Relaxed point defects in BaNi5Ge3 (Cmcm)

Each is one defect in a periodic cell, named by the atoms that it adds and removes. Nearby atoms may have rearranged, and its site needn't be the most stable one. Unless it was free, the lattice is the bulk crystal's, which may come from another functional.

One interstitial H atom (Ba4Ge12HNi20), relaxed in r2SCAN with the lattice free:
37
Lattice="-1.8866 -6.134 0 3.7736 -0.0001 -12.1223 15.0946 -0.0005 -24.2445" pbc="T T T"
Ni 16.981 -0.665 -32.054
Ni 15.101 -2.409 -31.08
Ge 15.096 -4.717 -30.745
Ni 15.093 -0.057 -30.313
Ge 13.256 -4.788 -27.282
Ba 15.12 -2.051 -27.282
H 13.195 -0.368 -27.282
Ni 11.319 -5.569 -26.009
Ni 13.201 -3.837 -25.025
Ge 13.207 -1.534 -24.652
Ni 11.324 -0.055 -24.251
Ge 11.321 -4.721 -23.817
Ni 11.314 -2.406 -23.482
Ni 13.208 -0.664 -22.5
Ba 9.435 -4.123 -21.22
Ge 11.321 -1.332 -21.222
Ni 9.434 -0.664 -19.942
Ni 7.541 -2.406 -18.96
Ge 7.548 -4.721 -18.624
Ni 7.55 -0.055 -18.191
Ge 9.433 -1.534 -17.789
Ni 9.427 -3.837 -17.417
Ni 7.546 -5.569 -16.433
Ge 5.609 -4.809 -15.16
Ba 7.523 -2.096 -15.16
Ni 3.771 -5.56 -13.869
Ni 5.668 -3.834 -12.898
Ge 5.663 -1.519 -12.554
Ni 3.772 -0.057 -12.129
Ge 3.775 -4.717 -11.697
Ni 3.78 -2.408 -11.362
Ni 5.66 -0.665 -10.388
Ba 1.887 -4.123 -9.1
Ge 3.774 -1.332 -9.098
Ge 1.889 -1.519 -5.644
Ni 1.895 -3.834 -5.3
Ni -0.002 -5.56 -4.329
